Relaxed structures: Fm-3m YP(100) on Fm-3m TaN(100)

5 cells of YP(100) on 9 of TaN(100), with [031] along [011]; the film is strained by +3.9% and +3.9% in the plane and −0.9% along its normal. The learned potential PET-MAD placed the film on the substrate, for up to three pairs of terminations. DFT then relaxed up to 6 Å on each side of the interface, with the rest of the substrate held and the rest of the film rigid, and the same atoms of each slab alone.

The interface (54 N, 25 P, 54 Ta and 25 Y atoms), relaxed in r2SCAN+rVV10:
158
Lattice="9.3095 0 0 0 9.3095 0 0 0 38.4" pbc="T T F"
N 2.826 3.003 6.607
N 5.929 3.003 6.607
N 9.032 3.003 6.607
N 2.826 6.106 6.607
N 5.929 6.106 6.607
N 9.032 6.106 6.607
N 2.826 9.209 6.607
N 5.929 9.209 6.607
N 9.032 9.209 6.607
Ta 1.272 1.448 6.968
Ta 4.376 1.448 6.968
Ta 7.479 1.448 6.968
Ta 1.272 4.551 6.968
Ta 4.376 4.551 6.968
Ta 7.479 4.551 6.968
Ta 1.272 7.654 6.968
Ta 4.376 7.654 6.968
Ta 7.479 7.654 6.968
Ta 2.865 3.025 8.893
Ta 5.969 3.025 8.893
Ta 9.072 3.025 8.893
Ta 2.865 6.128 8.893
Ta 5.969 6.128 8.893
Ta 9.072 6.128 8.893
Ta 2.865 9.231 8.893
Ta 5.969 9.231 8.893
Ta 9.072 9.231 8.893
N 1.314 1.476 9.144
N 4.418 1.476 9.144
N 7.521 1.476 9.144
N 1.314 4.58 9.144
N 4.418 4.58 9.144
N 7.521 4.58 9.144
N 1.314 7.683 9.144
N 4.418 7.683 9.144
N 7.521 7.683 9.144
N 2.802 3.011 11.148
N 5.905 3.011 11.148
N 9.009 3.011 11.148
N 2.802 6.114 11.148
N 5.905 6.114 11.148
N 9.009 6.114 11.148
N 2.802 9.217 11.148
N 5.905 9.217 11.148
N 9.009 9.217 11.148
Ta 1.259 1.462 11.359
Ta 4.362 1.462 11.359
Ta 7.465 1.462 11.359
Ta 1.259 4.565 11.359
Ta 4.362 4.565 11.359
Ta 7.465 4.565 11.359
Ta 1.259 7.668 11.359
Ta 4.362 7.668 11.359
Ta 7.465 7.668 11.359
Ta 3.092 0.17 13.32
Ta 6.182 0.185 13.344
Ta 9.286 0.182 13.321
Ta 3.104 3.267 13.333
Ta 6.193 3.269 13.333
Ta 3.09 6.364 13.328
Ta 6.179 6.366 13.339
Ta 9.284 6.384 13.318
Ta 9.248 3.295 13.351
N 1.524 1.738 13.561
N 1.53 4.816 13.559
N 1.523 7.92 13.638
N 4.639 7.922 13.592
N 7.721 7.933 13.581
N 4.629 1.72 13.653
N 7.729 1.714 13.652
N 4.64 4.814 13.651
N 7.719 4.831 13.664
N 3.063 0.076 15.59
N 6.104 0.092 15.648
N 9.264 0.154 15.585
N 6.12 3.209 15.605
N 9.272 3.172 15.61
N 2.964 3.264 15.627
N 2.992 6.251 15.583
N 9.178 6.338 15.595
N 6.172 6.378 15.645
Ta 1.504 1.542 15.74
Ta 1.386 4.834 15.752
Ta 4.471 7.819 15.784
Ta 7.795 7.918 15.798
Ta 4.581 1.704 15.907
Ta 7.642 1.716 15.906
Ta 4.611 4.729 15.897
Ta 7.633 4.72 15.911
Ta 1.476 7.847 15.887
N 1.313 1.775 17.772
Ta 3.093 2.953 17.819
Ta 9.241 3.558 17.832
N 1.707 4.737 17.795
N 4.684 8.117 17.838
Ta 6.481 0.135 17.861
Ta 9.149 0.099 17.883
Ta 3.033 0.245 17.867
Ta 5.815 6.333 17.856
Ta 9.283 6.25 17.884
Ta 3.136 6.379 17.872
N 7.618 7.662 17.862
Ta 6.161 3.223 18.049
N 4.787 1.537 18.143
N 7.865 1.862 18.139
N 4.463 4.619 18.141
N 7.524 4.941 18.139
N 1.504 7.907 18.096
P 2.494 1.438 20.358
P 0.502 5.036 20.354
P 4.353 6.891 20.361
P 7.951 8.899 20.376
Y 1.5 7.911 20.467
Y 5.105 0.557 20.609
Y 8.833 2.195 20.603
P 6.153 3.239 20.623
Y 3.468 4.283 20.611
Y 7.201 5.926 20.597
P 5.219 0.433 23.319
Y 2.431 1.37 23.307
P 8.964 2.305 23.316
P 3.347 4.176 23.317
Y 0.567 5.11 23.305
P 7.093 6.046 23.314
Y 4.289 6.963 23.307
P 1.502 7.893 23.267
Y 8.022 8.827 23.306
Y 6.157 3.241 23.363
Y 5.225 0.447 26.106
P 2.432 1.378 26.106
Y 8.949 2.309 26.106
P 6.156 3.24 26.106
Y 3.363 4.171 26.106
P 0.57 5.101 26.106
Y 7.087 6.032 26.106
P 4.294 6.963 26.106
Y 1.501 7.894 26.106
P 8.018 8.825 26.106
P 5.224 0.447 28.902
Y 2.436 1.378 28.935
P 8.948 2.309 28.902
Y 6.159 3.24 28.935
P 3.362 4.171 28.902
Y 0.574 5.102 28.935
P 7.086 6.032 28.902
Y 4.298 6.964 28.935
P 1.5 7.894 28.902
Y 8.021 8.826 28.935
Y 5.227 0.447 31.623
Y 8.951 2.308 31.623
Y 3.365 4.17 31.623
Y 7.089 6.032 31.623
Y 1.503 7.894 31.623
P 2.437 1.378 31.746
P 6.16 3.24 31.746
P 0.575 5.102 31.746
P 4.298 6.964 31.746
P 8.022 8.826 31.746

The strained slab of Fm-3m YP(100) alone (25 P and 25 Y atoms), relaxed in r2SCAN+rVV10:
50
Lattice="9.3095 0 0 0 9.3095 0 0 0 25.6" pbc="T T F"
P 2.017 1.06 7.164
P 5.74 2.922 7.164
P 0.155 4.784 7.164
P 3.879 6.645 7.164
P 7.602 8.507 7.165
Y 4.809 0.128 7.288
Y 8.533 1.99 7.288
Y 2.947 3.852 7.288
Y 6.671 5.714 7.288
Y 1.085 7.576 7.288
P 4.809 0.129 10.004
Y 2.016 1.06 9.984
P 8.533 1.991 10.004
Y 5.74 2.921 9.984
P 2.947 3.853 10.004
Y 0.154 4.784 9.984
P 6.671 5.714 10.004
Y 3.878 6.645 9.984
P 1.085 7.576 10.004
Y 7.602 8.507 9.984
Y 4.808 0.129 12.801
P 2.015 1.06 12.801
Y 8.532 1.991 12.801
P 5.739 2.922 12.801
Y 2.946 3.853 12.801
P 0.153 4.784 12.801
Y 6.67 5.715 12.801
P 3.877 6.646 12.801
Y 1.084 7.577 12.801
P 7.601 8.508 12.801
P 4.807 0.129 15.597
Y 2.019 1.061 15.63
P 8.531 1.991 15.597
Y 5.742 2.922 15.63
P 2.945 3.853 15.597
Y 0.157 4.784 15.63
P 6.669 5.715 15.597
Y 3.881 6.646 15.63
P 1.083 7.577 15.597
Y 7.604 8.508 15.63
Y 4.81 0.129 18.318
Y 8.534 1.991 18.318
Y 2.948 3.853 18.318
Y 6.672 5.715 18.318
Y 1.087 7.577 18.318
P 2.02 1.06 18.441
P 5.744 2.922 18.441
P 0.158 4.784 18.441
P 3.882 6.646 18.441
P 7.605 8.508 18.441
